Relaxed structures from a DFT study of these cases:
- a 2-atom Ag cluster on bare ZrN(100)
- a single Ag adatom on bare ZrN(100)
- a 3-atom Ag cluster on bare ZrN(100)
- a 4-atom Ag cluster on bare ZrN(100)
- a 5-atom Ag cluster on bare ZrN(100)
- a 6-atom Ag cluster on bare ZrN(100)

They can include metastable forms and reference structures, such as a clean host or a free molecule. Learned potentials proposed many of the starting structures, and made any amorphous part.

A slab (Ag6N52Zr52), relaxed in RPBE with the first 52 atoms held:
110
Lattice="11.6696 0 0 0 11.6696 0 0 0 25.4" pbc="T T F"
N 0 0 2
Zr 2.244 0.449 2
N 4.488 0.898 2
Zr 6.732 1.346 2
N 8.977 1.795 2
Zr 11.221 2.244 2
N 1.795 2.693 2
Zr 4.04 3.142 2
N 6.284 3.591 2
Zr 8.528 4.04 2
N 10.772 4.488 2
Zr 1.346 4.937 2
N 3.591 5.386 2
Zr 5.835 5.835 2
N 8.079 6.284 2
Zr 10.323 6.732 2
N 0.898 7.181 2
Zr 3.142 7.63 2
N 5.386 8.079 2
Zr 7.63 8.528 2
N 9.874 8.977 2
Zr 0.449 9.425 2
N 2.693 9.874 2
Zr 4.937 10.323 2
N 7.181 10.772 2
Zr 9.425 11.221 2
Zr 0 0 4.289
N 2.244 0.449 4.289
Zr 4.488 0.898 4.289
N 6.732 1.346 4.289
Zr 8.977 1.795 4.289
N 11.221 2.244 4.289
Zr 1.795 2.693 4.289
N 4.04 3.142 4.289
Zr 6.284 3.591 4.289
N 8.528 4.04 4.289
Zr 10.772 4.488 4.289
N 1.346 4.937 4.289
Zr 3.591 5.386 4.289
N 5.835 5.835 4.289
Zr 8.079 6.284 4.289
N 10.323 6.732 4.289
Zr 0.898 7.181 4.289
N 3.142 7.63 4.289
Zr 5.386 8.079 4.289
N 7.63 8.528 4.289
Zr 9.874 8.977 4.289
N 0.449 9.425 4.289
Zr 2.693 9.874 4.289
N 4.937 10.323 4.289
Zr 7.181 10.772 4.289
N 9.425 11.221 4.289
Zr 2.252 0.449 6.621
Zr 6.734 1.345 6.615
Zr 11.209 2.24 6.618
N 1.795 2.691 6.639
Zr 4.047 3.132 6.622
Zr 8.526 4.038 6.622
N 10.767 4.49 6.65
Zr 1.345 4.936 6.625
N 3.595 5.384 6.642
Zr 5.837 5.845 6.619
Zr 10.312 6.741 6.618
N 0.894 7.183 6.644
Zr 3.15 7.633 6.619
Zr 7.624 8.531 6.618
Zr 0.439 9.424 6.62
Zr 4.941 10.323 6.614
Zr 9.417 11.22 6.622
N 11.666 -0.001 6.652
N 4.496 0.895 6.699
N 8.975 1.796 6.677
N 6.285 3.59 6.684
N 8.075 6.289 6.7
N 5.388 8.081 6.685
N 9.867 8.977 6.688
N 2.695 9.875 6.665
N 7.18 10.772 6.693
N 6.768 1.352 8.845
Zr 1.795 2.696 8.838
Zr 10.776 4.487 8.849
Zr 3.582 5.379 8.842
Zr 0.9 7.176 8.842
Zr 0.002 0.005 8.851
Zr 6.284 3.601 8.895
Zr 8.077 6.298 8.934
N 10.333 6.71 8.927
N 7.627 8.544 8.853
Zr 2.676 9.87 8.868
N 4.928 10.315 8.855
Zr 7.183 10.767 8.948
N 9.437 11.223 8.912
N 2.245 0.45 8.997
Zr 4.471 0.905 8.969
Zr 8.989 1.799 8.958
N 11.234 2.247 8.963
N 4.032 3.147 8.976
N 8.521 4.06 8.967
N 1.341 4.937 9.009
N 5.827 5.811 8.952
N 3.131 7.627 8.978
Zr 5.367 8.063 8.971
Zr 9.876 8.978 8.956
N 0.447 9.426 8.994
Ag 6.31 1.173 11.488
Ag 5.168 10.336 11.481
Ag 6.467 7.913 11.772
Ag 9.329 8.047 11.808
Ag 9.05 1.624 11.971
Ag 8.041 10.544 11.952

A slab (Ag6N52Zr52), relaxed in PBEsol with the first 52 atoms held:
110
Lattice="11.6696 0 0 0 11.6696 0 0 0 25.4" pbc="T T F"
N 0 0 2
Zr 2.244 0.449 2
N 4.488 0.898 2
Zr 6.732 1.346 2
N 8.977 1.795 2
Zr 11.221 2.244 2
N 1.795 2.693 2
Zr 4.04 3.142 2
N 6.284 3.591 2
Zr 8.528 4.04 2
N 10.772 4.488 2
Zr 1.346 4.937 2
N 3.591 5.386 2
Zr 5.835 5.835 2
N 8.079 6.284 2
Zr 10.323 6.732 2
N 0.898 7.181 2
Zr 3.142 7.63 2
N 5.386 8.079 2
Zr 7.63 8.528 2
N 9.874 8.977 2
Zr 0.449 9.425 2
N 2.693 9.874 2
Zr 4.937 10.323 2
N 7.181 10.772 2
Zr 9.425 11.221 2
Zr 0 0 4.289
N 2.244 0.449 4.289
Zr 4.488 0.898 4.289
N 6.732 1.346 4.289
Zr 8.977 1.795 4.289
N 11.221 2.244 4.289
Zr 1.795 2.693 4.289
N 4.04 3.142 4.289
Zr 6.284 3.591 4.289
N 8.528 4.04 4.289
Zr 10.772 4.488 4.289
N 1.346 4.937 4.289
Zr 3.591 5.386 4.289
N 5.835 5.835 4.289
Zr 8.079 6.284 4.289
N 10.323 6.732 4.289
Zr 0.898 7.181 4.289
N 3.142 7.63 4.289
Zr 5.386 8.079 4.289
N 7.63 8.528 4.289
Zr 9.874 8.977 4.289
N 0.449 9.425 4.289
Zr 2.693 9.874 4.289
N 4.937 10.323 4.289
Zr 7.181 10.772 4.289
N 9.425 11.221 4.289
Zr 8.529 4.042 6.55
Zr 2.243 0.451 6.553
N 4.492 0.895 6.63
Zr 6.736 1.343 6.56
N 8.976 1.793 6.619
Zr 11.215 2.24 6.555
N 1.791 2.691 6.579
Zr 4.037 3.136 6.554
N 6.284 3.59 6.603
N 10.769 4.49 6.58
Zr 1.344 4.937 6.556
N 3.593 5.384 6.576
Zr 5.836 5.843 6.552
N 8.076 6.29 6.617
Zr 10.319 6.739 6.554
N 0.894 7.185 6.583
Zr 3.144 7.628 6.554
N 5.388 8.082 6.618
Zr 7.627 8.527 6.556
N 9.875 8.977 6.61
Zr 0.442 9.425 6.551
N 2.693 9.877 6.603
Zr 4.941 10.325 6.561
N 7.182 10.771 6.615
Zr 9.424 11.223 6.556
N 11.664 11.668 6.619
Zr 1.784 2.702 8.736
Zr 10.781 4.498 8.735
Zr 3.579 5.377 8.733
Zr 0.903 7.173 8.74
Zr 0.01 0.006 8.795
Zr 4.458 0.919 8.818
N 6.727 1.39 8.776
Zr 9 1.843 8.821
N 11.234 2.266 8.846
Zr 6.273 3.618 8.758
N 5.819 5.818 8.848
Zr 8.085 6.272 8.794
N 10.332 6.715 8.845
Zr 5.35 8.038 8.822
N 7.664 8.557 8.751
Zr 9.901 8.962 8.833
N 0.466 9.424 8.849
Zr 2.667 9.868 8.76
N 4.897 10.31 8.776
Zr 7.22 10.746 8.805
N 9.412 11.181 8.754
N 2.236 0.451 8.877
N 4.035 3.143 8.873
N 8.531 4.052 8.877
N 1.342 4.937 8.886
N 3.135 7.624 8.875
Ag 6.831 1.016 11.046
Ag 5.284 10.35 11.046
Ag 9.466 0.04 11.11
Ag 7.212 8.312 11.101
Ag 9.758 9.067 11.791
Ag 7.506 10.56 12.545
